Relaxed surfaces of Ni6GeB2 (Immm)

Miller indices refer to the conventional cell with roughly a = 6.8 Å, b = 6.9 Å, c = 7.6 Å. A slab's termination, or an adsorbate's site, needn't be the most stable one. Unless it was free, the lattice is the bulk crystal's, which may come from another functional.

A (110) slab (12 B, 6 Ge and 36 Ni atoms), relaxed in r2SCAN with the first 22 atoms held:
54
Lattice="6.1071 0 0 -1.3991 5.9447 0 0 0 28.3375" pbc="T T F"
Ni 0.446 4.483 11.261
Ge 6.008 0.079 11.776
Ge 2.255 3.051 11.776
Ni 4.063 1.619 12.291
Ni 0.336 2.242 12.752
Ni 2.603 5.105 12.752
Ni 1.853 0.207 13.266
Ni 4.931 4.094 13.266
B 0.899 4.125 13.46
Ni 2.61 2.769 14.096
Ni 5.553 0.439 14.242
B 3.515 0.889 14.169
B 4.648 2.319 14.169
B -0.242 5.028 14.877
Ni 0.203 3.002 15.072
Ni 1.833 5.059 15.072
Ni 1.72 0.967 15.586
Ni 4.161 4.048 15.586
Ni 4.1 1.59 16.047
Ge 5.908 0.157 16.562
Ge 2.155 3.13 16.562
Ni 0.211 4.67 17.077
Ge -1.38 5.929 6.966
Ni 0.421 4.503 7.672
Ni 0.364 2.02 8.066
Ni 2.826 5.127 8.066
Ni 2.622 1.038 8.467
Ni 4.298 3.155 8.467
B 4.743 1.08 8.593
Ni -1.055 5.672 9.339
Ni 1.927 3.311 9.445
B -0.146 3.761 9.394
B 1.013 5.225 9.394
B 3.6 1.986 9.984
Ni -0.448 1.999 10.314
Ni 2.66 5.923 10.314
Ni 1.906 1.003 10.8
Ni 4.168 3.86 10.8
Ni 0.162 2.214 17.571
Ni 2.59 5.279 17.571
Ni 2.476 1.198 18.023
Ni 4.109 3.26 18.023
B 4.53 1.249 18.277
Ni -1.261 5.835 18.825
B -0.325 3.901 18.96
B 0.836 5.367 18.96
Ni 1.74 3.459 19.106
B 3.36 2.175 19.683
Ni 3.873 0.153 19.901
Ni 5.446 2.14 19.901
Ni 1.685 1.211 20.257
Ni 3.915 4.027 20.257
Ni 0.192 4.684 20.675
Ge 5.869 0.189 21.256

A (110) slab (12 B, 6 Ge and 36 Ni atoms), relaxed in r2SCAN with the first 21 atoms held:
54
Lattice="6.1071 0 0 -1.3991 5.9447 0 0 0 27.8225" pbc="T T F"
Ni 4.1 1.59 11.261
Ge 5.908 0.157 11.776
Ge 2.155 3.13 11.776
Ni 0.211 4.67 12.291
Ni 0.15 2.211 12.752
Ni 2.59 5.293 12.752
Ni 2.478 1.2 13.266
Ni 4.107 3.258 13.266
B 4.552 1.231 13.46
Ni -1.242 5.82 14.096
Ni 1.7 3.49 14.242
B -0.337 3.94 14.169
B 0.795 5.37 14.169
B 3.412 2.135 14.877
Ni 3.857 0.108 15.072
Ni 5.486 2.165 15.072
Ni 1.708 1.155 15.586
Ni 3.975 4.018 15.586
Ni 0.247 4.641 16.047
Ge 5.809 0.236 16.562
Ge 2.056 3.208 16.562
Ge 2.317 3.001 6.881
Ge 5.925 0.144 7.036
Ni 4.086 1.601 7.655
Ni 0.396 2.23 8.004
Ni 2.628 5.049 8.004
Ni 1.85 0.179 8.413
Ni 4.958 4.103 8.413
B 0.925 4.104 8.62
Ni 2.591 2.785 9.288
B 3.485 0.894 9.411
B 4.636 2.347 9.411
Ni 5.563 0.431 9.474
B -0.236 5.024 10.035
Ni 0.214 3.008 10.276
Ni 1.829 5.048 10.276
Ni 1.723 0.962 10.776
Ni 4.167 4.047 10.776
Ni 3.858 1.781 17.105
Ni 0.14 2.384 17.54
Ni 2.419 5.262 17.54
Ni 1.654 0.33 17.983
Ni 4.766 4.259 17.983
B 0.706 4.278 18.317
Ni 2.357 2.97 18.872
B 3.281 1.026 18.979
B 4.461 2.516 18.979
Ni 5.373 0.581 19.088
B -0.485 5.221 19.704
Ni 0.024 3.154 19.853
Ni 1.643 5.199 19.853
Ni 1.467 1.135 20.197
Ni 3.94 4.257 20.197
Ni 3.813 1.816 20.643

A (100) slab (16 B, 8 Ge and 48 Ni atoms), relaxed in r2SCAN:
72
Lattice="6.8596 0 0 0 7.5832 0 0 0 26.7239" pbc="T T F"
Ni 1.222 0 7.182
Ni 5.637 0 7.182
Ni 0 2.489 7.214
Ni 0 5.094 7.214
Ge 3.43 3.792 8.01
Ge 3.43 0 8.117
B 0 0.942 8.402
Ni 2.065 1.985 8.406
Ni 4.794 1.985 8.406
B 1.01 3.792 8.381
B 5.849 3.792 8.381
Ni 2.065 5.598 8.406
Ni 4.794 5.598 8.406
B 0 6.641 8.402
Ni 0 2.482 9.697
Ni 0 5.101 9.697
Ni 1.304 0 9.772
Ni 5.555 0 9.772
Ni 2.171 3.792 10.265
Ni 4.689 3.792 10.265
Ni 3.43 1.31 10.402
Ni 3.43 6.274 10.402
Ge 0 0 11.713
B 2.428 0 11.683
B 4.431 0 11.683
Ni 1.419 1.83 11.707
Ni 5.441 1.83 11.707
B 3.43 2.875 11.66
Ge 0 3.792 11.71
B 3.43 4.708 11.66
Ni 1.419 5.753 11.707
Ni 5.441 5.753 11.707
Ni 3.43 1.315 12.957
Ni 2.143 3.792 13.042
Ni 4.717 3.792 13.042
Ni 3.43 6.268 12.957
Ni 1.287 0 13.682
Ni 5.573 0 13.682
Ni 0 2.477 13.767
Ni 0 5.106 13.767
Ge 3.43 0 15.014
Ni 2.011 1.961 15.017
Ni 4.849 1.961 15.017
B 1.002 3.792 15.041
Ge 3.43 3.792 15.011
B 5.858 3.792 15.041
Ni 2.011 5.622 15.017
Ni 4.849 5.622 15.017
B 0 0.916 15.064
B 0 6.667 15.064
Ni 0 2.482 16.322
Ni 0 5.101 16.322
Ni 1.259 0 16.459
Ni 5.601 0 16.459
Ni 3.43 1.31 17.027
Ni 2.125 3.792 16.952
Ni 4.734 3.792 16.952
Ni 3.43 6.274 17.027
B 2.419 0 18.343
B 4.44 0 18.343
Ni 1.364 1.806 18.318
Ni 5.495 1.806 18.318
B 3.43 2.85 18.322
B 3.43 4.734 18.322
Ni 1.364 5.777 18.318
Ni 5.495 5.777 18.318
Ge 0 3.792 18.606
Ge 0 0 18.714
Ni 3.43 1.303 19.51
Ni 2.208 3.792 19.542
Ni 4.652 3.792 19.542
Ni 3.43 6.281 19.51

A (111) slab (24 B, 12 Ge and 72 Ni atoms), relaxed in r2SCAN:
108
Lattice="9.5751 0 0 4.6608 8.9671 0 0 0 25.2963" pbc="T T F"
Ge 4.684 3.278 7.211
B 6.328 8.141 7.225
B 12.029 6.89 7.283
Ge 9.566 3.233 7.413
Ni 7.052 3.487 7.386
Ni 10.914 5.299 7.412
Ni 3.382 0.333 7.527
Ni 1.017 1.016 7.528
Ni 5.78 1.15 7.485
B 7.894 7.339 7.549
Ni 4.22 7.873 7.623
Ni 6.227 6.225 7.676
Ni 10.033 7.631 7.659
Ni 3.734 5.361 7.756
Ni 8.514 5.457 7.771
B 11.852 8.57 7.803
Ni 8.181 1.329 8.146
Ni 2.462 3.059 8.086
B 6.491 2.331 8.943
B 2.444 1.211 9.059
Ni 6.232 8.37 9.224
Ni 5.717 4.233 9.27
Ni 11.855 6.751 9.292
Ni 4.339 2.009 9.434
Ni 6.396 0.316 9.639
Ni 8.137 3.579 9.567
Ni 10.537 4.343 9.559
Ge 4.792 6.425 9.588
Ge 9.512 6.414 9.584
Ni 10.123 1.941 9.737
Ni 8.607 8.5 9.744
Ni 13.384 8.652 9.906
B 2.476 2.718 10.096
Ni 7.238 6.083 10.099
B 7.958 1.591 10.179
Ni 3.317 4.54 10.165
Ni 6.328 2.57 11.006
B 11.29 5.502 11.076
Ni 2.439 0.931 11.166
B 7.261 4.336 11.196
Ni 10.554 7.415 11.42
Ni 5.76 7.528 11.534
Ge 4.922 0.652 11.586
Ni 9.135 5.17 11.596
Ni 12.91 6.745 11.562
Ge 9.737 0.679 11.687
Ni 11.144 3.509 11.745
Ni 5.366 5.063 11.656
Ni 8.653 2.715 11.816
Ni 3.917 2.832 11.78
Ni 7.401 0.36 12.028
B 7.238 5.902 12.132
B 3.176 4.755 12.236
Ni 8.116 7.718 12.167
Ni 11.16 5.76 13.13
B 6.525 8.723 13.06
B 12.038 7.576 13.164
Ni 7.215 4.151 13.268
Ni 1.124 1.678 13.516
Ni 5.963 1.795 13.48
Ni 3.472 1.002 13.551
Ge 4.879 3.832 13.61
Ni 13.911 8.415 13.64
Ge 9.694 3.859 13.71
Ni 6.367 6.733 13.734
Ni 10.142 8.308 13.7
Ni 3.942 5.95 13.763
Ni 8.723 6.063 13.876
B 7.355 0.174 14.1
Ni 2.602 3.58 14.13
B 7.987 7.976 14.22
Ni 8.288 1.941 14.291
B 6.658 2.92 15.117
Ni 6.384 8.938 15.131
B 2.565 1.793 15.2
Ni 12.039 7.395 15.197
Ni 5.893 4.826 15.391
Ni 4.493 2.57 15.559
Ni 10.669 4.978 15.552
Ni 4.079 0.168 15.738
Ni 6.479 0.932 15.73
Ni 8.22 4.195 15.657
Ge 4.91 7.053 15.709
Ge 9.764 7.064 15.712
Ni 10.277 2.502 15.862
Ni 8.899 0.278 16.026
Ni 7.422 6.727 16.004
Ni 3.47 5.108 16.072
B 2.597 3.3 16.238
B 8.125 2.18 16.354
Ni 2.579 1.451 17.21
Ni 6.435 3.182 17.15
B 7.424 4.908 17.493
Ni 10.763 8.021 17.525
Ni 5.968 8.117 17.541
Ni 9.244 5.847 17.637
Ni 13.05 7.253 17.62
Ni 5.482 5.605 17.673
B 11.383 6.139 17.747
Ni 8.836 3.361 17.812
Ni 4.024 3.495 17.769
Ni 11.234 4.178 17.77
Ni 7.564 1.024 17.911
Ge 5.05 1.278 17.883
Ni 8.362 8.179 17.884
B 7.248 6.588 18.013
Ge 9.932 1.233 18.085
B 3.374 5.337 18.071

A (101) slab (24 B, 12 Ge and 72 Ni atoms), relaxed in r2SCAN:
108
Lattice="6.8596 0 0 0 10.106 0 0 0 29.0181" pbc="T T F"
Ge 3.43 7.853 7.027
B 3.43 3.521 7.701
B 0 8.641 7.684
Ni 0 0.61 7.761
Ni 3.43 5.619 7.768
Ni 1.309 7.12 8.102
Ni 5.551 7.12 8.102
Ni 1.973 9.397 8.133
Ni 4.887 9.397 8.133
Ni 2.153 2.011 8.195
Ni 4.707 2.011 8.195
Ni 1.509 4.272 8.223
Ni 5.35 4.272 8.223
Ge 0 5.618 9.317
Ge 3.43 0.55 9.426
Ni 0 2.578 9.379
B 1.024 0.714 9.454
B 5.836 0.714 9.454
B 2.374 5.7 9.48
B 4.485 5.7 9.48
Ni 3.43 7.554 9.451
Ni 0 8.964 9.606
Ni 3.43 3.867 9.654
Ni 2.042 1.977 10.737
Ni 4.817 1.977 10.737
Ni 1.356 7.026 10.692
Ni 5.503 7.026 10.692
Ni 1.282 4.385 10.948
Ni 5.578 4.385 10.948
Ni 2.142 9.419 10.973
Ni 4.717 9.419 10.973
Ni 0 0.789 11.261
Ni 3.43 5.843 11.287
B 0 2.793 11.385
B 3.43 7.839 11.422
Ge 3.43 3.481 12.024
Ge 0 8.539 12.008
B 0 4.173 12.582
B 3.43 9.222 12.602
Ni 3.43 1.126 12.713
Ni 0 6.177 12.699
Ni 1.29 2.586 13.03
Ni 5.57 2.586 13.03
Ni 2.131 7.631 13.018
Ni 4.729 7.631 13.018
Ni 2.029 4.964 13.282
Ni 4.83 4.964 13.282
Ni 1.395 10.019 13.292
Ni 5.465 10.019 13.292
Ni 3.43 3.101 14.443
Ni 0 8.145 14.432
Ge 0 1.275 14.515
B 2.415 1.276 14.514
B 4.444 1.276 14.514
B 1.015 6.325 14.504
Ge 3.43 6.327 14.503
B 5.845 6.325 14.504
Ni 0 4.5 14.575
Ni 3.43 9.562 14.586
Ni 1.4 2.637 15.736
Ni 5.459 2.637 15.736
Ni 2.035 7.689 15.726
Ni 4.824 7.689 15.726
Ni 2.14 5.015 15.988
Ni 4.72 5.015 15.988
Ni 1.299 10.076 16
Ni 5.561 10.076 16
Ni 3.43 1.424 16.319
Ni 0 6.475 16.305
B 3.43 3.429 16.436
B 0 8.485 16.416
Ge 0 4.12 16.994
Ge 3.43 9.169 17.01
B 3.43 4.809 17.633
B 0 9.868 17.597
Ni 0 1.758 17.731
Ni 3.43 6.813 17.757
Ni 1.288 8.288 18.045
Ni 5.572 8.288 18.045
Ni 2.148 3.216 18.07
Ni 4.712 3.216 18.07
Ni 2.074 0.576 18.326
Ni 4.786 0.576 18.326
Ni 1.387 5.625 18.281
Ni 5.472 5.625 18.281
Ni 0 3.735 19.364
Ni 3.43 8.744 19.412
B 1.055 1.901 19.538
B 5.804 1.901 19.538
Ni 0 0.048 19.567
Ni 3.43 5.024 19.64
B 2.406 6.887 19.564
B 4.454 6.887 19.564
Ge 0 7.051 19.592
Ge 3.43 1.984 19.701
Ni 1.92 3.33 20.795
Ni 4.939 3.33 20.795
Ni 1.277 5.59 20.823
Ni 5.583 5.59 20.823
Ni 2.121 0.482 20.916
Ni 4.739 0.482 20.916
Ni 1.457 8.31 20.885
Ni 5.402 8.31 20.885
Ni 0 1.983 21.25
B 0 4.081 21.317
Ni 3.43 6.991 21.257
B 3.43 9.066 21.334
Ge 0 9.854 21.991

A (211) slab (16 B, 8 Ge and 48 Ni atoms), relaxed in r2SCAN with the first 27 atoms held:
72
Lattice="6.1071 0 0 0.8556 10.1896 0 0 0 24.935" pbc="T T F"
Ni 1.72 4.891 10.507
Ni 4.1 5.657 10.621
B 1.157 2.895 10.766
Ni 3.232 3.014 10.924
Ni 4.009 0.534 11.137
B 6.047 0.171 11.413
Ni 6.257 6.906 11.646
Ni 4.107 8.071 11.608
Ge 5.908 4.635 11.749
Ni 1.602 1.198 11.89
Ni 5.56 2.363 11.852
B 5.77 9.098 12.085
Ni 1.7 8.735 12.361
Ni 2.478 6.255 12.574
B 4.552 6.374 12.732
Ni 1.61 3.612 12.876
Ni 3.989 4.378 12.991
Ge 3.554 2.011 13.145
Ni 3.975 9.832 13.299
Ni 5.499 0.409 13.414
B 3.412 7.837 13.558
Ni 5.486 7.955 13.716
Ni 6.264 5.475 13.929
B 2.194 5.112 14.205
Ni 1.549 1.658 14.438
Ni 5.506 2.823 14.4
Ge 2.056 9.576 14.541
Ni 5.028 6.691 7.143
B 0.912 6.692 7.441
Ge 5.968 2.348 7.522
Ni 4.075 3.857 7.52
Ni 6.44 4.758 7.597
Ge 4.155 9.447 7.681
Ni 6.352 10.144 7.941
Ni 1.674 0.775 8.043
B 6.023 8.16 8.071
Ni 1.914 8.3 8.107
Ni 2.558 5.828 8.314
B 4.622 5.425 8.58
Ni 3.935 1.689 8.836
Ni 1.83 3.116 8.81
Ni 4.206 7.681 9.16
B 3.422 4.222 9.316
Ni 6.272 6.425 9.289
Ni 5.478 3.703 9.644
Ni 0.162 1.313 9.82
B 2.297 1.41 9.933
Ni 6.328 8.888 10.091
Ni 2.702 9.655 10.161
Ge 2.173 7.297 10.334
Ni 1.688 7.298 14.593
Ni 3.872 6.133 14.691
B 1.053 3.85 14.913
Ni 3.098 3.516 15.181
Ni 3.841 0.997 15.324
B 5.924 1.166 15.548
Ni 3.874 8.564 15.551
Ni 6.226 9.351 15.654
Ni 5.298 4.571 16.088
Ni 1.675 5.385 16.136
Ge 5.841 6.873 16.15
B 4.772 2.623 16.416
Ni 0.781 2.7 16.514
Ni 1.492 0.185 16.741
Ni 1.687 7.991 16.932
Ni 3.703 6.665 17.135
B 3.419 0.048 17.24
Ni 3.036 2.062 17.288
Ni 5.239 0.889 17.377
Ge 3.345 4.372 17.527
B 3.361 8.71 17.536
Ni 5.294 8.621 17.692

A (121) slab (16 B, 8 Ge and 48 Ni atoms), relaxed in r2SCAN with the first 26 atoms held:
72
Lattice="6.1071 0 0 -1.0543 10.0509 0 0 0 24.9622" pbc="T T F"
Ni 1.933 1.581 10.423
Ni 0.99 8.95 10.667
Ge 3.852 0.404 10.896
Ni 3.45 3.615 10.94
Ni 3.2 7.244 10.851
Ni 5.661 1.909 11.125
Ni 4.717 9.279 11.368
B 3.896 5.489 11.734
Ni -0.5 6.984 11.821
Ni 5.6 4.29 11.89
Ni 1.821 5.424 11.92
B 1.537 7.415 11.971
Ge 1.498 3.018 12.311
Ni 1.176 0.612 12.702
Ni 3.504 1.745 12.731
B 0.405 8.672 12.651
Ni 2.442 9.103 12.801
B 5.208 0.546 12.888
Ni 3.332 6.808 13.254
Ni 3.443 4.127 13.497
Ni 5.654 2.421 13.682
Ge 5.252 5.632 13.726
Ni 4.849 8.842 13.771
Ni 0.953 7.136 13.955
Ni 1.064 4.455 14.199
B 0.242 0.666 14.564
Ni 3.414 0.226 7.144
B 1.304 0.194 7.346
Ni 5.729 1.273 7.271
B 2.823 8.387 7.269
Ni 4.718 8.812 7.313
Ge 1.398 5.169 7.677
Ni -0.568 6.35 7.706
Ni 5.645 3.728 7.968
Ni 0.999 8.452 8.028
Ni 1.802 2.105 8.052
Ni 3.12 6.734 8.312
Ni 3.273 4.105 8.516
B 2.469 0.317 8.868
Ni 4.118 1.829 9.011
B 0.097 2.186 9.101
Ni 3.126 9.082 9.144
Ni 0.422 0.189 9.206
Ge 5.171 7.809 9.462
Ni 1.064 6.519 9.828
B 5.129 3.458 9.853
Ni 4.809 5.434 9.888
Ni 1.084 3.906 9.957
B 2.721 5.351 9.998
Ni 4.304 0.607 14.745
Ni 1.885 2.124 14.707
B 3.926 2.561 14.735
Ni 0.884 9.569 14.776
Ge 2.88 8.276 15.164
Ni 2.577 5.84 15.414
B 2.865 3.835 15.501
Ni 4.973 4.172 15.55
Ni 4.923 6.969 15.505
B 0.541 5.769 15.729
Ni 5.856 1.875 16.164
Ni 4.935 9.317 16.292
Ni 1.174 3.989 16.633
Ni 0.931 7.668 16.611
Ni 3.467 2.305 16.677
Ge 1.633 0.772 16.946
Ni 2.565 9.728 16.934
B 1.697 5.911 17.281
Ni 3.335 7.268 17.32
Ni 3.365 4.779 17.354
B 5.223 7.708 17.378
Ni -0.368 5.795 17.518
Ge 5.234 3.455 17.901

A (112) slab (16 B, 8 Ge and 48 Ni atoms), relaxed in r2SCAN:
72
Lattice="6.1071 0 0 0.1987 9.573 0 0 0 25.7768" pbc="T T F"
Ge 1.974 9.392 7.227
Ni 5.705 0.598 7.492
B 6.268 8.201 7.646
Ni 4.208 8.382 7.607
Ni 3.444 1.243 7.702
Ni 3.574 5.935 7.724
B 5.147 2.503 7.819
Ni 1.096 2.337 8.25
Ge 1.516 4.952 8.228
Ni 3.386 3.471 8.418
Ni 5.746 6.541 8.545
Ni 1.901 7.53 8.721
Ni 5.606 4.046 9.051
B 3.972 7.305 9.206
Ni 5.79 8.768 9.445
B 2.687 1.791 9.48
Ni 4.857 1.676 9.59
Ni 3.344 9.28 9.898
Ni 3.451 5.429 10.041
B 3.856 3.291 10.351
Ni 1.738 3.493 10.404
Ni 1.057 1.102 10.465
Ni 1.093 5.975 10.498
B 2.841 7.396 10.614
Ni 4.876 7.244 11.144
Ge 5.349 4.902 11.277
Ni 1.187 8.265 11.333
Ge 5.121 0.172 11.486
Ni 3.185 1.684 11.513
Ni 5.576 2.621 11.807
B 1.486 2.506 12.132
Ni 3.391 4.017 12.182
Ni 2.592 6.458 12.389
B 0.511 6.642 12.42
Ni 3.311 8.807 12.384
Ni 0.978 4.446 12.8
Ni 0.964 0.683 12.976
Ni 4.937 5.894 13.393
B 1.63 8.06 13.357
Ni 5.656 8.243 13.388
Ni 4.659 1.111 13.594
B 0.456 2.623 13.645
Ni 2.474 2.508 13.97
Ni 4.865 3.445 14.264
Ge 2.929 4.957 14.291
Ni 0.955 6.437 14.444
Ge 2.701 0.227 14.499
Ni 3.373 7.457 14.632
B 5.407 7.306 15.163
Ni 0.885 4.027 15.312
Ni 1.048 8.726 15.279
Ni 0.204 1.636 15.373
B 4.194 1.838 15.426
Ni 4.797 9.273 15.736
Ni 4.905 5.422 15.879
Ni 3.193 3.453 16.187
B 5.362 3.338 16.297
Ni 2.458 5.934 16.332
B 4.277 7.396 16.571
Ni 2.444 1.082 16.726
Ni 0.24 7.171 17.056
Ni 2.503 8.161 17.231
Ni 4.664 1.658 17.359
Ge 0.427 0.176 17.549
Ni 0.847 2.791 17.527
B 2.903 2.626 17.958
Ni 4.606 3.885 18.075
B 1.98 6.501 18.131
Ni 4.674 8.767 18.053
Ni 4.041 6.319 18.17
Ni 2.345 4.531 18.284
Ge 0.167 5.309 18.55
